Relaxed point defects in BeZn3S4 (I-42m)

Each is one defect in a periodic cell, named by the atoms that it adds and removes. Nearby atoms may have rearranged, and its site needn't be the most stable one. Unless it was free, the lattice is the bulk crystal's, which may come from another functional.

One S vacancy (Be6S23Zn18, charge +2), relaxed in r2SCAN+rVV10:
47
Lattice="2.6222 -7.8665 -5.2235 2.6222 7.8665 -5.2235 7.8665 -2.6222 5.2235" pbc="T T T"
Zn 5.246 -2.64 -7.892
Zn 8.168 -0.247 -7.535
Zn 5.005 2.921 -7.537
S 3.838 -3.851 -6.469
S 6.605 -1.421 -6.453
S 3.842 1.36 -6.452
Zn 5.558 -4.931 -5.508
Be 2.656 -2.59 -5.228
Be 7.886 -2.612 -5.206
Zn 5.253 0.002 -5.182
Zn 10.492 -0.003 -5.193
Be 7.859 2.611 -5.189
Zn 5.221 5.224 -5.186
S 11.876 -3.838 -3.996
S 3.849 -1.396 -3.985
S 9.087 -1.377 -3.998
S 6.653 1.388 -3.992
S 3.844 3.808 -3.997
S 6.685 -3.802 -3.939
Zn 10.468 2.586 -2.653
Zn 7.838 5.214 -2.653
Zn 7.92 -5.246 -2.621
Zn 5.251 -2.567 -2.609
Zn 10.449 -2.614 -2.629
Zn 2.605 0.014 -2.649
Zn 7.861 -0.002 -2.594
Zn 5.266 2.602 -2.626
S 9.248 -9.261 -1.255
S 1.231 -1.243 -1.256
S 6.497 -6.421 -1.222
S 4.066 -3.993 -1.216
S 9.283 -4.025 -1.231
S 6.464 -1.206 -1.216
S 4.003 1.205 -1.232
S 9.276 1.215 -1.236
S 6.455 4.025 -1.235
Be 10.165 4.917 -0.342
Zn 7.861 -2.63 -0.017
Be 5.265 0.018 0.006
Be 10.468 -0.022 -0.003
Zn 7.845 2.593 -0.022
S 9.304 -6.485 1.2
S 6.473 -4.025 1.225
S 3.992 -1.205 1.206
S 9.254 -1.232 1.214
S 6.475 1.216 1.233
Zn 7.882 -0.019 2.577

One S vacancy (Be6S23Zn18, charge +1, atomic moments summing to 0.4 μB), relaxed in r2SCAN+rVV10:
47
Lattice="2.6222 -7.8665 -5.2235 2.6222 7.8665 -5.2235 7.8665 -2.6222 5.2235" pbc="T T T"
Zn 5.267 -2.652 -7.833
S 6.641 -1.36 -6.495
S 3.897 1.396 -6.5
S 3.857 -3.873 -6.431
Be 2.644 2.61 -5.253
Zn 5.349 -5.143 -5.234
Be 2.643 -2.628 -5.21
Be 7.874 -2.591 -5.242
Zn 5.247 -0.001 -5.21
Zn 10.486 -0.002 -5.207
Be 7.874 2.63 -5.195
Zn 5.238 5.232 -5.197
S 11.879 -3.864 -3.982
S 6.677 -3.802 -3.96
S 3.852 -1.399 -3.979
S 9.089 -1.388 -3.996
S 6.638 1.402 -3.982
S 3.849 3.824 -3.997
Zn 5.224 -7.76 -2.599
Zn 2.723 -5.244 -2.585
Zn 7.899 -5.231 -2.601
Zn 5.258 -2.585 -2.595
Zn 10.472 -2.607 -2.612
Zn 2.616 0.017 -2.633
Zn 7.855 0.001 -2.605
Zn 5.235 2.612 -2.598
Zn 10.502 2.566 -2.648
Zn 7.815 5.257 -2.643
S 9.263 -9.265 -1.251
S 1.23 -1.241 -1.253
S 6.483 -6.434 -1.218
S 4.056 -4 -1.212
S 9.293 -4.027 -1.219
S 6.465 -1.202 -1.205
S 3.985 1.219 -1.198
S 9.277 1.211 -1.24
S 6.458 4.029 -1.233
Be 10.209 4.951 -0.281
Zn 7.867 -2.628 -0.003
Be 5.235 0.005 0.018
Zn 7.844 2.592 -0.023
S 9.334 -6.533 1.235
S 3.951 -1.165 1.243
S 9.279 -1.223 1.206
S 6.469 1.218 1.244
S 6.478 -4.015 1.253
Zn 7.901 -0.005 2.585

One S vacancy (Be6S23Zn18, charge -3, atomic moments summing to 0.5 μB), loosely relaxed in r2SCAN+rVV10:
47
Lattice="2.6222 -7.8665 -5.2235 2.6222 7.8665 -5.2235 7.8665 -2.6222 5.2235" pbc="T T T"
Zn 5.253 -2.57 -7.777
S 6.707 -1.326 -6.483
S 3.895 1.464 -6.474
S 3.893 -3.834 -6.41
Zn 5.245 0.034 -5.288
Be 2.648 -2.649 -5.183
Be 7.874 -2.552 -5.227
Be 12.855 -2.593 -5.222
Be 2.652 2.584 -5.24
Zn 5.197 -5.468 -4.752
S 11.77 -3.928 -4
S 6.728 -3.741 -3.953
S 3.871 -1.369 -3.958
S 9.144 -1.369 -3.976
S 6.645 1.421 -3.968
S 3.821 3.872 -3.992
Zn 3.098 -6.323 -3.767
Zn 5.108 -7.308 -2.826
Zn 7.849 -5.196 -2.556
Zn 5.211 -2.677 -2.558
Zn 10.55 -2.572 -2.554
Zn 2.613 0.002 -2.56
Zn 7.863 -0.005 -2.617
Zn 5.202 2.635 -2.61
S 9.137 -9.271 -1.336
S 4.003 -4.068 -1.232
S 9.295 -3.999 -1.185
S 1.146 -1.162 -1.182
S 6.468 -1.211 -1.2
S 9.268 1.218 -1.237
S 4.011 1.252 -1.207
S 6.452 4.039 -1.247
S 6.539 -6.429 -1.116
Zn 2.635 -2.64 -0.066
Be 5.255 -5.181 0
Zn 7.87 -2.62 0.037
Be 5.185 -0.012 0.004
Zn 7.794 2.564 0.002
Zn 7.99 -7.806 0.089
S 3.876 -1.132 1.21
S 9.452 -6.536 1.321
S 6.486 -4.015 1.284
S 9.255 -1.198 1.268
S 6.409 1.199 1.271
Zn 5.122 -2.561 2.503
Zn 7.977 -5.295 2.596
Zn 7.876 0.041 2.692

One interstitial S atom (Be6S25Zn18, charge -2), loosely relaxed in r2SCAN+rVV10:
49
Lattice="2.6222 -7.8665 -5.2235 2.6222 7.8665 -5.2235 7.8665 -2.6222 5.2235" pbc="T T T"
Zn 5.194 -2.505 -7.878
Zn 5.251 2.507 -7.829
S 6.72 -1.394 -6.424
S 3.82 1.359 -6.423
S 3.985 -3.797 -6.297
Zn 5.117 5.145 -5.286
Zn 5.462 -5.166 -5.233
Be 7.926 -2.615 -5.184
Zn 5.271 -0.025 -5.243
Be 7.878 2.59 -5.206
Be 2.625 -2.573 -5.114
S 12.401 -3.476 -4.073
S 4.09 -6.486 -4.002
S 9.172 -1.433 -3.957
S 6.656 1.366 -3.98
S 3.77 3.812 -3.994
S 6.793 -3.852 -3.931
S 3.93 -1.406 -3.949
S 10.224 -4.987 -3.168
Zn 2.594 0.054 -2.783
Zn 5.255 -2.764 -2.651
Zn 10.59 -2.787 -2.651
Zn 5.226 2.623 -2.655
Zn 5.306 -7.859 -2.611
Zn 7.875 -0.078 -2.611
Zn 10.453 2.63 -2.596
Zn 8.063 -5.201 -2.5
Zn 7.863 5.3 -2.524
S 1.301 -1.191 -1.364
S 3.979 1.173 -1.353
S 9.355 -9.151 -1.279
S 6.42 -1.343 -1.315
S 6.542 -6.457 -1.198
S 4.007 -4.096 -1.225
S 9.216 1.214 -1.228
S 6.439 4.006 -1.245
S 9.165 -3.842 -0.748
Be 4.991 -0.305 -0.193
Be 0.312 0.215 -0.106
Zn 7.498 2.291 -0.071
Zn 7.923 -7.883 0.041
Be 10.429 -0.021 0.002
Zn 7.711 -2.485 0.237
S 6.034 0.784 1.028
S 3.857 -1.414 1.204
S 9.286 -6.497 1.324
S 6.366 -4.032 1.329
S 9.17 -1.05 1.308
Zn 7.774 0.355 2.581

One interstitial S atom (Be6S25Zn18, charge -1, atomic moments summing to 0.7 μB), loosely relaxed in r2SCAN+rVV10:
49
Lattice="2.6222 -7.8665 -5.2235 2.6222 7.8665 -5.2235 7.8665 -2.6222 5.2235" pbc="T T T"
S 4.69 -0.67 -8.88
Zn 5.247 -2.59 -7.779
Zn 5.248 2.528 -7.827
S 3.877 -3.839 -6.366
S 6.734 -1.41 -6.367
S 3.817 1.418 -6.37
Zn 5.148 5.169 -5.259
Zn 5.412 -5.143 -5.24
Be 7.94 -2.625 -5.175
Zn 5.249 -0.038 -5.237
Be 7.872 2.583 -5.234
Be 2.611 -2.617 -5.139
S 4.056 -6.486 -4.025
S 3.893 -1.432 -3.958
S 9.152 -1.396 -3.971
S 6.63 1.374 -4
S 3.743 3.849 -3.992
S 6.779 -3.847 -3.943
S 10.497 -4.723 -3.502
Zn 2.608 -0.007 -2.683
Zn 5.172 2.599 -2.693
Zn 5.26 -7.849 -2.581
Zn 8.133 -5.222 -2.632
Zn 5.261 -2.736 -2.627
Zn 7.828 -0.068 -2.644
Zn 10.458 2.605 -2.623
Zn 7.829 5.258 -2.571
Zn 10.43 -2.635 -2.5
S 6.419 -1.301 -1.264
S 1.232 -1.225 -1.3
S 3.996 1.181 -1.294
S 9.231 1.173 -1.277
S 6.375 4 -1.317
S 9.283 -9.248 -1.237
S 6.533 -6.437 -1.243
S 4.002 -4.073 -1.224
S 9.162 -3.952 -0.914
Zn 7.519 2.297 -0.266
Be 5.05 -0.214 -0.083
Be 0.209 0.153 -0.074
Zn 7.885 -7.85 0.007
Be 10.422 -0.006 0.026
Zn 7.739 -2.573 0.166
S 6.208 0.88 1.144
S 3.878 -1.35 1.226
S 9.278 -6.507 1.294
S 6.378 -4.052 1.301
S 9.213 -1.174 1.28
Zn 7.832 0.107 2.618

One interstitial Zn atom (Be6S24Zn19, charge +2), loosely relaxed in r2SCAN+rVV10:
49
Lattice="2.6222 -7.8665 -5.2235 2.6222 7.8665 -5.2235 7.8665 -2.6222 5.2235" pbc="T T T"
Be 5.246 0.014 -10.428
Zn 5.266 -2.623 -7.822
Zn 7.841 0.005 -7.837
S 6.648 -1.4 -6.456
S 3.862 1.404 -6.46
S 3.878 -3.821 -6.429
Zn 5.239 -5.255 -5.205
Be 2.628 -2.639 -5.214
Be 7.865 -2.612 -5.248
Zn 5.255 -0.007 -5.248
Be 2.742 2.624 -5.223
Zn 5.252 5.231 -5.217
S 3.845 -6.636 -3.994
S 6.67 -3.86 -4.015
S 11.921 -3.824 -3.957
S 3.842 -1.386 -4.008
S 9.111 -1.428 -4.015
S 6.611 1.424 -4.022
S 3.856 3.853 -3.982
Zn 7.87 0.01 -2.796
Zn 5.166 -2.737 -2.731
Zn 2.627 -5.248 -2.614
Zn 10.512 -2.593 -2.615
Zn 5.237 2.619 -2.619
Zn 7.782 -5.161 -2.51
Zn 2.695 -0.113 -2.502
S 9.315 -4.036 -1.256
S 6.445 -1.25 -1.277
S 9.293 1.253 -1.267
S 6.443 4.04 -1.264
S 9.244 -9.295 -1.218
S 6.458 -6.483 -1.227
S 4.021 -4.02 -1.239
S 1.205 -1.235 -1.205
S 4.015 1.237 -1.234
Zn 7.865 -7.866 0
Be 5.23 -5.259 -0.029
Zn 7.875 -2.793 -0.01
Be 5.134 -0.002 0.005
Zn 7.873 -0.002 -0.011
Zn 7.877 2.816 0.001
S 9.27 -6.478 1.222
S 6.428 -4.035 1.233
S 4 -1.22 1.237
S 9.29 -1.254 1.262
S 6.456 1.249 1.257
Zn 7.951 -5.148 2.51
Zn 5.226 -2.606 2.603
Zn 7.874 0.002 2.789

S in place of one Zn atom (Be6S25Zn17, charge +1, atomic moments summing to 0.7 μB), relaxed in r2SCAN+rVV10:
48
Lattice="2.6222 -7.8665 -5.2235 2.6222 7.8665 -5.2235 7.8665 -2.6222 5.2235" pbc="T T T"
Zn 5.229 -2.582 -7.811
S 5.322 2.492 -7.432
S 3.842 -3.827 -6.482
S 6.666 -1.376 -6.467
S 3.859 1.395 -6.276
Zn 5.276 -5.217 -5.294
Be 7.878 -2.606 -5.227
Be 7.921 2.533 -5.164
Zn 5.331 -0.096 -5.101
Zn 5.121 5.343 -5.146
S 3.949 -6.719 -4.171
S 6.641 -3.841 -4.009
S 11.91 -3.822 -4.01
S 3.814 -1.427 -3.984
S 9.108 -1.365 -4.005
S 6.669 1.38 -3.945
S 3.836 3.862 -3.944
Zn 5.243 -7.854 -2.667
Zn 5.241 -2.629 -2.668
Zn 10.504 -2.608 -2.682
Zn 10.482 2.579 -2.654
Zn 7.893 -5.225 -2.636
Zn 2.612 0.011 -2.615
Zn 7.87 -0.048 -2.565
Zn 5.265 2.632 -2.596
Zn 7.857 5.228 -2.624
S 9.247 -9.273 -1.269
S 6.448 -6.439 -1.292
S 9.297 -3.967 -1.273
S 1.198 -1.243 -1.298
S 4.039 1.212 -1.27
S 6.427 -1.271 -1.233
S 9.258 1.221 -1.228
S 6.47 4.036 -1.224
S 3.955 -4.047 -1.106
Zn 7.854 -7.853 -0.071
Be 10.48 -5.234 -0.055
Zn 7.864 -2.636 -0.007
Be 5.23 -0.003 -0.017
Zn 7.86 2.635 0.008
Be 10.419 0.091 0.089
S 9.189 -6.398 1.093
S 6.458 -4.031 1.214
S 4.028 -1.241 1.213
S 9.246 -1.22 1.228
S 6.465 1.218 1.211
Zn 7.844 0.01 2.612
Be 7.857 -2.627 5.149

S in place of one Be atom (Be5S25Zn18, charge +4), loosely relaxed in r2SCAN+rVV10:
48
Lattice="2.6222 -7.8665 -5.2235 2.6222 7.8665 -5.2235 7.8665 -2.6222 5.2235" pbc="T T T"
Zn 5.359 -2.696 -7.75
Zn 7.943 -0.135 -7.744
Zn 5.103 2.713 -7.741
S 3.831 -3.823 -6.451
S 6.624 -1.393 -6.413
S 3.855 1.392 -6.414
Zn 5.368 -5.122 -5.351
Be 7.831 2.604 -5.254
Be 7.848 -2.628 -5.209
Zn 5.245 0.002 -5.164
Zn 10.311 0.163 -5.077
Zn 5.376 5.108 -5.089
S 3.812 -6.676 -3.998
S 6.63 -3.828 -3.974
S 11.895 -3.812 -3.987
S 3.822 -1.415 -3.973
S 9.072 -1.395 -4.001
S 6.642 1.413 -3.995
S 3.84 3.837 -3.988
Zn 2.745 0.13 -2.72
Zn 10.346 2.547 -2.698
Zn 7.787 5.067 -2.705
Zn 7.864 -5.215 -2.633
Zn 5.258 -2.582 -2.612
Zn 7.833 0.014 -2.618
Zn 5.25 2.594 -2.616
Zn 10.389 -2.48 -2.518
S 6.438 -6.439 -1.296
S 4.028 -4.029 -1.287
S 9.285 -4.033 -1.277
S 9.317 -9.326 -1.203
S 1.207 -1.186 -1.221
S 6.472 -1.209 -1.243
S 4.033 1.207 -1.205
S 9.267 1.214 -1.224
S 6.448 4.016 -1.213
Zn 7.875 -2.612 -0.073
Zn 7.747 2.496 -0.111
Be 10.48 -5.2 -0.011
Be 5.28 -0.026 -0.01
Be 10.489 -0.001 -0.003
S 10.488 5.233 -0.007
S 9.258 -6.438 1.222
S 6.486 -4.022 1.155
S 9.263 -1.24 1.192
S 4.059 -1.234 1.254
S 6.451 1.192 1.278
Zn 8.01 0.089 2.504

S in place of one Be atom (Be5S25Zn18, charge -2), loosely relaxed in r2SCAN+rVV10:
48
Lattice="2.6222 -7.8665 -5.2235 2.6222 7.8665 -5.2235 7.8665 -2.6222 5.2235" pbc="T T T"
Zn 5.192 -2.662 -7.814
S 6.694 -1.467 -6.451
S 3.894 1.349 -6.474
S 3.863 -3.956 -6.424
Zn 5.297 -0.052 -5.251
Be 2.684 2.585 -5.268
Zn 5.207 5.222 -5.257
Be 2.634 -2.727 -5.224
Be 7.89 -2.663 -5.197
Be 7.787 2.661 -5.207
Zn 5.245 -5.354 -5.138
Zn 10.216 0.211 -4.806
S 3.911 -6.718 -3.956
S 6.706 -3.93 -3.975
S 3.921 -1.484 -4.043
S 6.626 1.374 -3.956
S 3.85 3.808 -3.978
S 11.892 -3.905 -3.931
S 9.023 -1.47 -3.833
Zn 2.673 -0.094 -2.663
Zn 5.288 -7.887 -2.62
Zn 2.73 -5.359 -2.638
Zn 7.908 -5.41 -2.598
Zn 10.531 -2.753 -2.573
Zn 5.28 -2.712 -2.624
Zn 5.247 2.624 -2.571
Zn 7.825 -0.003 -2.518
S 8.382 -8.425 -1.471
S 1.332 -1.29 -1.306
S 4.032 1.179 -1.256
S 6.335 -6.379 -1.173
S 9.259 -4.132 -1.2
S 3.993 -4.029 -1.228
S 6.451 -1.288 -1.211
S 9.306 1.211 -1.241
S 6.51 4.013 -1.21
Zn 7.88 -2.688 0.012
Be 5.219 -0.056 -0.005
Zn 7.93 2.625 0.064
S 9.362 -1.285 1.132
S 6.523 1.156 1.145
S 6.455 -4.084 1.205
S 3.991 -1.297 1.171
S 9.32 -6.489 1.33
Zn 7.912 -5.212 2.629
Zn 5.302 -2.642 2.638
Zn 7.948 -0.144 2.609
S 7.306 -2.034 3.872

S in place of one Be atom (Be5S25Zn18, charge -4), loosely relaxed in r2SCAN+rVV10:
48
Lattice="2.6222 -7.8665 -5.2235 2.6222 7.8665 -5.2235 7.8665 -2.6222 5.2235" pbc="T T T"
S 5.192 0.765 -9.091
Zn 7.175 -0.14 -8.432
Zn 5.141 -2.721 -7.801
S 6.623 -1.379 -6.557
S 3.747 -3.941 -6.424
S 3.776 1.458 -6.317
Zn 5.415 -5.072 -5.372
Zn 5.131 5.151 -5.387
Be 8 -2.457 -5.336
Zn 5.232 0.021 -5.294
Be 7.981 2.589 -5.128
S 6.822 -3.531 -4.121
S 11.589 -4.411 -4.016
S 3.85 -1.399 -4.049
S 9.239 -1.429 -3.997
S 6.665 1.34 -3.989
S 3.792 3.801 -3.998
S 5.362 -5.956 -3.39
Zn 10.946 -2.563 -2.87
Zn 2.927 -5.294 -2.665
Zn 5.246 -2.665 -2.683
Zn 2.516 -0.091 -2.661
Zn 7.891 -0.139 -2.672
Zn 5.238 2.583 -2.711
Zn 7.576 -5.346 -2.602
Zn 10.488 2.626 -2.599
S 9.114 -9.249 -1.386
S 3.99 1.189 -1.388
S 9.254 -4.034 -1.322
S 1.188 -1.247 -1.26
S 9.214 1.134 -1.305
S 6.421 4.013 -1.343
S 4.097 -4.031 -1.152
S 6.419 -1.256 -1.247
S 6.629 -6.512 -0.827
Zn 7.877 -2.719 -0.065
Be 5.067 -0.069 -0.056
Zn 7.614 2.384 -0.132
Be 10.408 -5.218 -0.031
Be 10.388 -0.047 0.049
Zn 8.108 -7.888 0.123
S 3.803 -1.289 1.099
S 9.147 -1.234 1.242
S 6.22 1.14 1.171
S 6.441 -3.961 1.301
S 9.396 -6.408 1.354
Zn 5.113 -2.5 2.524
Zn 7.682 -0.002 2.566

S in place of one Be atom (Be5S25Zn18, charge +3, atomic moments summing to 0.7 μB), loosely relaxed in r2SCAN+rVV10:
48
Lattice="2.6222 -7.8665 -5.2235 2.6222 7.8665 -5.2235 7.8665 -2.6222 5.2235" pbc="T T T"
Zn 7.902 -0.112 -7.785
Zn 5.15 2.656 -7.777
Zn 5.277 -2.694 -7.746
S 3.826 -3.875 -6.391
S 6.627 -1.406 -6.436
S 3.842 1.39 -6.44
Zn 5.378 -5.159 -5.293
Be 7.838 2.603 -5.256
Be 7.869 -2.612 -5.222
Zn 5.249 0.006 -5.205
Zn 10.354 0.135 -5.082
Zn 5.33 5.127 -5.127
S 3.903 -6.597 -4.007
S 6.674 -3.821 -3.973
S 3.842 -1.405 -3.993
S 9.082 -1.389 -3.989
S 6.651 1.406 -4.008
S 3.832 3.85 -3.989
S 11.612 -4.092 -3.713
Zn 2.763 0.156 -2.747
Zn 10.367 2.565 -2.677
Zn 7.78 5.104 -2.701
Zn 7.864 -5.233 -2.608
Zn 5.261 -2.597 -2.627
Zn 7.841 0.01 -2.613
Zn 5.276 2.629 -2.635
Zn 10.39 -2.556 -2.521
S 9.373 -9.249 -1.28
S 6.437 -6.47 -1.277
S 4.029 -4.027 -1.284
S 1.284 -1.144 -1.319
S 9.233 -4.039 -1.205
S 6.465 -1.22 -1.245
S 4.062 1.233 -1.234
S 9.25 1.24 -1.226
S 6.466 4.024 -1.216
S 0.057 0.029 -0.085
Be 10.478 -5.212 0.004
Zn 7.852 -2.596 -0.03
Be 5.263 -0.031 -0.024
Be 10.501 0.025 -0.035
Zn 7.767 2.543 -0.024
S 9.266 -6.443 1.248
S 6.469 -4.02 1.177
S 4.038 -1.239 1.23
S 9.279 -1.204 1.169
S 6.409 1.177 1.263
Zn 8.013 0.127 2.481

S in place of one Be atom (Be5S25Zn18, charge -1, atomic moments summing to 0.7 μB), relaxed in r2SCAN+rVV10:
48
Lattice="2.6222 -7.8665 -5.2235 2.6222 7.8665 -5.2235 7.8665 -2.6222 5.2235" pbc="T T T"
Zn 5.192 -2.661 -7.793
Zn 7.854 -0.007 -7.808
Zn 5.266 2.568 -7.827
S 3.838 1.379 -6.45
S 3.838 -3.917 -6.411
S 6.666 -1.444 -6.448
Zn 5.28 -0.009 -5.261
Zn 5.226 -5.309 -5.156
Be 7.862 -2.644 -5.196
Be 7.85 2.618 -5.192
Zn 5.272 5.117 -5.174
Zn 10.32 0.074 -5.065
S 3.899 -1.442 -4.069
S 6.655 -3.876 -3.977
S 6.636 1.381 -3.96
S 3.825 3.799 -3.958
S 3.887 -6.645 -3.914
S 11.84 -3.933 -3.87
S 9.058 -1.448 -3.908
Zn 2.675 -0.047 -2.69
Zn 7.733 5.243 -2.667
Zn 7.877 -5.301 -2.613
Zn 5.227 -2.662 -2.626
Zn 10.492 -2.726 -2.562
Zn 7.837 -0.025 -2.557
Zn 5.236 2.611 -2.576
Zn 10.502 2.561 -2.616
S 8.825 -8.838 -1.509
S 1.495 -1.489 -1.401
S 3.991 1.201 -1.256
S 6.42 -6.434 -1.198
S 4.046 -4.07 -1.216
S 9.214 -4.075 -1.177
S 6.428 -1.263 -1.217
S 9.254 1.211 -1.221
S 6.465 4.02 -1.216
Be 10.475 -5.304 -0.003
Zn 7.828 -2.658 0.034
Be 5.197 -0.017 -0.03
Be 10.488 -0.024 -0.013
Zn 7.901 2.661 0.055
S 6.433 1.238 1.135
S 9.271 -6.533 1.238
S 9.267 -1.251 1.194
S 3.94 -1.217 1.178
S 6.442 -4.034 1.297
Zn 7.905 0.064 2.526
S 7.856 -2.28 4.213

S in place of one Be atom (Be5S25Zn18, charge -3, atomic moments summing to 0.7 μB), loosely relaxed in r2SCAN+rVV10:
48
Lattice="2.6222 -7.8665 -5.2235 2.6222 7.8665 -5.2235 7.8665 -2.6222 5.2235" pbc="T T T"
S 5.637 0.622 -9.195
Zn 7.584 -0.09 -8.114
Zn 5.15 -2.592 -7.877
Zn 5.35 2.428 -7.869
S 3.779 -3.875 -6.519
S 6.637 -1.401 -6.493
S 3.742 1.37 -6.398
Zn 5.491 -4.997 -5.506
Zn 5.153 5.201 -5.354
Be 8.019 -2.441 -5.297
Zn 5.216 -0.019 -5.272
Be 7.911 2.554 -5.196
S 6.851 -3.54 -4.105
S 11.641 -4.033 -3.981
S 3.833 -1.441 -4.048
S 9.211 -1.366 -3.955
S 6.613 1.359 -4.002
S 3.769 3.836 -4.016
S 5.19 -5.804 -3.506
Zn 7.505 -5.374 -2.685
Zn 5.209 -2.733 -2.673
Zn 2.523 -0.093 -2.668
Zn 5.228 2.643 -2.698
Zn 10.435 -2.759 -2.555
Zn 7.851 -0.058 -2.646
Zn 10.522 2.575 -2.625
S 9.182 -9.279 -1.353
S 4.012 1.188 -1.403
S 1.198 -1.279 -1.303
S 6.411 -1.269 -1.272
S 9.205 1.187 -1.258
S 6.44 4.047 -1.324
S 4.007 -4.077 -1.171
S 9.133 -4.138 -1.237
S 6.525 -6.605 -0.97
Be 5.138 -0.04 -0.073
Zn 8.052 -7.915 0.042
Be 10.441 -5.291 -0.016
Zn 7.804 -2.694 -0.016
Be 10.399 -0.04 0.008
Zn 7.716 2.544 -0.036
S 3.909 -1.271 1.114
S 9.163 -1.242 1.214
S 6.287 1.19 1.165
S 9.373 -6.516 1.302
S 6.434 -4.052 1.268
Zn 5.193 -2.546 2.536
Zn 7.701 -0.014 2.565

Zn in place of one S atom (Be6S23Zn19, charge +2), loosely relaxed in r2SCAN+rVV10:
48
Lattice="2.6222 -7.8665 -5.2235 2.6222 7.8665 -5.2235 7.8665 -2.6222 5.2235" pbc="T T T"
Zn 5.26 -2.641 -7.869
Zn 8.057 -0.124 -7.624
Zn 5.121 2.824 -7.623
S 3.846 -3.855 -6.456
S 6.612 -1.4 -6.455
S 3.854 1.378 -6.458
Zn 5.507 -4.997 -5.417
Be 2.654 -2.598 -5.22
Be 7.891 -2.599 -5.214
Zn 5.249 0.008 -5.181
Zn 10.482 0 -5.188
Be 7.863 2.621 -5.182
Zn 5.222 5.224 -5.184
Zn 3.79 -6.688 -4.1
S 11.874 -3.848 -3.989
S 3.855 -1.4 -3.98
S 9.091 -1.38 -3.987
S 6.648 1.399 -3.979
S 3.847 3.819 -3.989
S 6.688 -3.79 -3.938
Zn 2.612 0.016 -2.658
Zn 7.828 5.218 -2.655
Zn 7.909 -5.233 -2.602
Zn 5.256 -2.571 -2.594
Zn 10.454 -2.61 -2.612
Zn 7.861 0.003 -2.595
Zn 5.259 2.613 -2.612
Zn 10.468 2.577 -2.65
S 9.25 -9.252 -1.257
S 1.234 -1.24 -1.256
S 6.499 -6.42 -1.206
S 4.064 -3.985 -1.202
S 9.287 -4.024 -1.22
S 6.469 -1.201 -1.209
S 4.006 1.201 -1.229
S 9.275 1.221 -1.233
S 6.458 4.034 -1.231
Be 10.143 4.897 -0.357
Zn 7.868 -2.623 -0.011
Be 5.26 0.013 0.011
Be 10.482 -0.005 -0.005
Zn 7.83 2.587 -0.026
S 9.309 -6.491 1.214
S 6.482 -4.017 1.234
S 3.981 -1.197 1.218
S 9.264 -1.222 1.21
S 6.462 1.222 1.244
Zn 7.89 -0.004 2.572

Zn in place of one S atom (Be6S23Zn19, charge +4), relaxed in r2SCAN+rVV10:
48
Lattice="2.6222 -7.8665 -5.2235 2.6222 7.8665 -5.2235 7.8665 -2.6222 5.2235" pbc="T T T"
Zn 5.212 -2.831 -7.93
Zn 5.177 -0.062 -7.698
Zn 8.271 -0.225 -7.558
Zn 5.037 3.047 -7.584
S 3.828 -3.875 -6.459
S 6.584 -1.369 -6.52
S 3.903 1.369 -6.523
Zn 5.554 -4.945 -5.486
Be 2.665 -2.577 -5.246
Be 8.007 -2.711 -5.106
Zn 5.273 0.024 -4.939
S 11.89 -3.827 -4.043
S 3.837 -1.404 -3.966
S 9.078 -1.311 -4.048
S 3.904 3.799 -4.036
S 6.689 -3.779 -3.945
S 6.692 1.446 -3.949
Zn 10.265 -2.603 -2.658
Zn 7.918 -5.236 -2.626
Zn 5.265 -2.552 -2.59
Zn 7.867 0.01 -2.58
Zn 2.622 0.051 -2.644
Zn 5.258 2.606 -2.587
S 9.265 -9.24 -1.285
S 1.257 -1.227 -1.283
S 9.315 1.243 -1.265
S 6.481 4.063 -1.255
S 6.506 -6.393 -1.221
S 4.088 -3.977 -1.212
S 9.277 -4.02 -1.229
S 6.479 -1.182 -1.224
S 4.013 1.214 -1.221
Be 10.185 4.932 -0.442
Zn 7.711 2.456 -0.181
Zn 7.905 -7.845 -0.022
Be 5.258 -5.226 0.03
Zn 2.617 -2.609 -0.002
Zn 7.849 -2.61 -0.031
Be 5.271 0.019 0.001
Be 10.379 0.104 0.09
S 9.295 -6.456 1.16
S 6.486 -4.005 1.213
S 4.005 -1.21 1.176
S 9.279 -1.232 1.182
S 6.471 1.214 1.242
Zn 7.875 -5.232 2.531
Zn 5.254 -2.618 2.534
Zn 7.9 -0.029 2.546

Zn in place of one S atom (Be6S23Zn19, charge -2), loosely relaxed in r2SCAN+rVV10:
48
Lattice="2.6222 -7.8665 -5.2235 2.6222 7.8665 -5.2235 7.8665 -2.6222 5.2235" pbc="T T T"
Zn 5.257 -2.583 -7.76
Zn 5.561 2.14 -7.46
S 6.704 -1.336 -6.492
S 3.918 -3.903 -6.399
S 3.737 1.34 -6.282
Be 2.673 -2.74 -5.167
Be 7.853 -2.561 -5.25
Zn 5.272 -0.087 -5.211
Zn 10.575 -0.041 -5.164
Zn 5.16 5.32 -5.197
Zn 5.446 -5.489 -4.997
Zn 3.457 -6.618 -4.369
S 11.794 -3.932 -4.012
S 6.734 -3.766 -3.964
S 9.124 -1.406 -3.962
S 6.677 1.374 -3.987
S 3.799 3.855 -3.981
S 3.848 -1.454 -3.936
Zn 5.146 -6.922 -2.803
Zn 7.632 5.316 -2.765
Zn 10.551 2.447 -2.681
Zn 5.252 2.627 -2.677
Zn 7.887 -5.213 -2.574
Zn 5.231 -2.698 -2.571
Zn 10.515 -2.646 -2.578
Zn 7.844 -0.054 -2.584
Zn 2.587 -0.037 -2.575
S 9.07 -9.318 -1.396
S 1.117 -1.295 -1.315
S 4.122 1.16 -1.348
S 6.426 4.021 -1.257
S 9.316 -4.07 -1.155
S 6.472 -1.286 -1.18
S 9.229 1.186 -1.218
S 6.574 -6.394 -1.086
S 4.012 -3.973 -1.079
Be 10.194 5.1 -0.247
Be 5.182 -0.055 0
Zn 7.778 2.576 -0.002
Be 5.294 -5.204 0.074
Zn 7.876 -2.683 0.057
Be 10.412 -0.017 0.076
S 3.792 -1.046 1.238
S 9.44 -6.666 1.319
S 6.467 -4.027 1.324
S 9.205 -1.23 1.307
S 6.411 1.181 1.251
Zn 7.837 0.017 2.702
